Relaxed structures from a DFT study of interstitial C at the asymmetric 35.4° grain boundary (1 -4 1)/(-11 -4 5) (Σ27) in fcc Rh

They can include metastable forms and reference structures, such as a clean host or a free molecule. Learned potentials proposed many of the starting structures, and made any amorphous part.

The boundary with its guest (C2Rh222), relaxed in r2SCAN:
224
Lattice="8.0623 0 -0.0022 2.6874 11.4019 -0.0022 0.544 1.0704 33.9581" pbc="T T T"
Rh 1.344 5.701 0
Rh 6.725 5.708 0.018
Rh 2.685 1.287 0.491
Rh 5.371 1.264 0.455
Rh 8.066 1.27 0.454
Rh 4.025 8.223 0.87
Rh 6.718 8.226 0.856
Rh 9.403 8.226 0.884
Rh 5.37 3.798 1.347
Rh 2.686 3.816 1.375
Rh 8.079 3.797 1.358
Rh 4.033 10.773 1.782
Rh 6.725 10.759 1.768
Rh 9.394 10.773 1.775
Rh 2.677 6.327 2.241
Rh 5.362 6.327 2.236
Rh 8.057 6.326 2.253
Rh 1.357 1.919 2.732
Rh 4.037 1.9 2.726
Rh 6.715 1.913 2.695
Rh 8.04 8.848 3.093
Rh 2.68 8.857 3.098
Rh 5.385 8.851 3.085
Rh 1.357 4.438 3.622
Rh 4.009 4.42 3.611
Rh 6.724 4.399 3.559
Rh 5.401 11.404 4.008
Rh 8.056 11.416 4.019
Rh 10.729 11.397 4.001
Rh 3.979 6.966 4.476
Rh 6.72 6.966 4.468
Rh 9.417 6.993 4.511
Rh 5.398 2.542 5.004
Rh 8.045 2.519 4.958
Rh 2.733 2.542 5.054
Rh 4.049 9.496 5.252
Rh 9.344 9.495 5.273
Rh 6.701 9.513 5.357
Rh 5.383 5.076 5.685
Rh 8.058 5.111 5.828
Rh 2.704 5.142 5.999
Rh 1.36 0.611 6.119
Rh 6.742 0.612 6.268
Rh 4.069 0.641 6.359
Rh 5.306 7.67 6.601
Rh 8.034 7.678 6.718
Rh 2.64 9.857 7.292
Rh 1.178 2.972 7.383
Rh 4.145 3.031 7.39
C 9.271 5.048 7.357
Rh 8.106 10.117 7.594
Rh 6.639 4.074 7.727
Rh 5.548 10.081 7.684
Rh 2.543 7.336 7.768
Rh 4.67 5.666 7.989
Rh 1.113 0.376 8.542
Rh 6.966 1.746 8.479
Rh 8.317 6.147 8.765
Rh 2.524 4.712 8.854
Rh 6.122 7.71 9.036
Rh 4.678 0.742 9.23
Rh 3.838 9.119 9.356
Rh 9.671 10.705 9.506
Rh 2.579 2.229 9.64
Rh 8.306 3.657 9.818
Rh 6.104 5.171 10.018
Rh 3.832 6.664 10.174
Rh 9.632 8.086 10.198
Rh 7.431 9.628 10.298
Rh 5.225 11.088 10.548
Rh 8.308 1.193 10.779
Rh 6.036 2.627 10.812
Rh 3.884 4.112 11.05
Rh 1.595 5.587 11.163
Rh 7.439 7.097 11.281
Rh 5.237 8.555 11.482
Rh 2.956 10.024 11.645
Rh 8.758 11.535 11.779
Rh 3.863 1.577 11.877
Rh 1.621 3.065 12.048
Rh 7.43 4.539 12.202
Rh 5.207 6.024 12.365
Rh 2.94 7.498 12.511
Rh 8.761 8.975 12.603
Rh 6.549 10.462 12.786
Rh 1.615 0.53 12.946
Rh 7.423 2.023 13.117
Rh 5.202 3.484 13.26
Rh 2.956 4.968 13.399
Rh 8.769 6.441 13.537
Rh 6.551 7.927 13.709
Rh 4.303 9.397 13.847
Rh 10.111 10.878 13.986
Rh 5.19 0.959 14.157
Rh 2.96 2.428 14.282
Rh 8.782 3.907 14.443
Rh 6.542 5.391 14.596
Rh 4.289 6.875 14.736
Rh 10.103 8.347 14.878
Rh 7.891 9.825 15.046
Rh 5.647 11.294 15.175
Rh 0.711 1.378 15.326
Rh 6.537 2.861 15.504
Rh 4.299 4.337 15.637
Rh 2.059 5.811 15.772
Rh 7.886 7.289 15.947
Rh 5.645 8.763 16.077
Rh 3.393 10.245 16.219
Rh 9.227 11.731 16.398
Rh 4.297 1.801 16.536
Rh 2.059 3.272 16.672
Rh 7.89 4.754 16.835
Rh 5.642 6.234 16.979
Rh 3.394 7.714 17.123
Rh 9.225 9.196 17.287
Rh 6.988 10.667 17.422
Rh 2.057 0.737 17.56
Rh 7.891 2.223 17.74
Rh 5.64 3.705 17.881
Rh 3.398 5.179 18.012
Rh 9.226 6.657 18.186
Rh 6.985 8.131 18.322
Rh 4.748 9.607 18.454
Rh 10.573 11.09 18.632
Rh 5.637 1.174 18.783
Rh 3.393 2.643 18.912
Rh 1.181 4.121 19.081
Rh 6.996 5.593 19.222
Rh 4.742 7.077 19.363
Rh 2.503 8.561 19.516
Rh 8.324 10.04 19.676
Rh 6.094 11.509 19.802
Rh 1.173 1.59 19.972
Rh 6.982 3.071 20.112
Rh 4.734 4.541 20.249
Rh 2.516 6.027 20.422
Rh 8.328 7.5 20.56
Rh 6.083 8.984 20.698
Rh 3.861 10.445 20.841
Rh 9.67 11.938 21.012
Rh 4.736 2.006 21.173
Rh 2.523 3.493 21.355
Rh 8.345 4.97 21.447
Rh 6.077 6.444 21.593
Rh 3.854 7.929 21.756
Rh 9.663 9.403 21.91
Rh 7.422 10.891 22.082
Rh 2.526 0.933 22.18
Rh 8.329 2.444 22.313
Rh 6.048 3.913 22.477
Rh 3.845 5.371 22.678
Rh 9.689 6.881 22.795
Rh 7.4 8.356 22.908
Rh 5.249 9.841 23.147
Rh 2.976 11.275 23.179
Rh 6.059 1.38 23.41
Rh 3.854 2.84 23.66
Rh 1.652 4.382 23.761
Rh 7.452 5.804 23.785
Rh 5.18 7.297 23.94
Rh 2.979 8.811 24.14
Rh 8.705 10.239 24.318
Rh 1.614 1.763 24.453
Rh 7.447 3.349 24.603
Rh 6.607 11.725 24.729
Rh 5.162 4.757 24.922
Rh 8.76 7.756 25.104
Rh 2.967 6.321 25.193
Rh 10.171 12.092 25.416
Rh 4.318 10.722 25.479
Rh 6.614 6.802 25.97
Rh 8.742 5.132 26.19
Rh 4.646 8.394 26.232
Rh 5.736 2.387 26.274
Rh 3.178 2.351 26.364
C 2.023 7.424 26.596
Rh 7.139 9.437 26.568
Rh 10.107 9.496 26.575
Rh 8.645 2.611 26.666
Rh 3.25 4.79 27.241
Rh 5.979 4.798 27.357
Rh 7.216 11.827 27.599
Rh 4.543 11.856 27.691
Rh 9.925 11.857 27.84
Rh 8.581 7.326 27.96
Rh 3.226 7.357 28.131
Rh 5.901 7.392 28.273
Rh 4.584 2.955 28.601
Rh 1.941 2.973 28.686
Rh 7.235 2.972 28.706
Rh 8.551 9.926 28.905
Rh 3.239 9.949 29.001
Rh 5.886 9.926 28.954
Rh 1.868 5.475 29.448
Rh 4.564 5.502 29.491
Rh 7.305 5.502 29.483
Rh 3.228 1.052 29.94
Rh 0.555 1.071 29.958
Rh 5.883 1.064 29.95
Rh 7.275 8.048 30.348
Rh 9.927 8.03 30.336
Rh 4.56 8.069 30.399
Rh 3.245 3.62 30.865
Rh 5.899 3.617 30.873
Rh 8.605 3.611 30.861
Rh 9.927 10.549 31.226
Rh 7.247 10.568 31.232
Rh 4.569 10.555 31.264
Rh 3.228 6.142 31.706
Rh 5.922 6.141 31.722
Rh 8.608 6.141 31.717
Rh 1.89 1.695 32.184
Rh 4.559 1.709 32.19
Rh 7.251 1.695 32.177
Rh 3.205 8.671 32.6
Rh 5.915 8.67 32.612
Rh 8.598 8.652 32.583
Rh 1.881 4.242 33.075
Rh 4.566 4.242 33.102
Rh 7.26 4.245 33.089
Rh 3.218 11.198 33.504
Rh 5.913 11.204 33.504
Rh 8.599 11.181 33.468
Rh 4.56 6.76 33.94
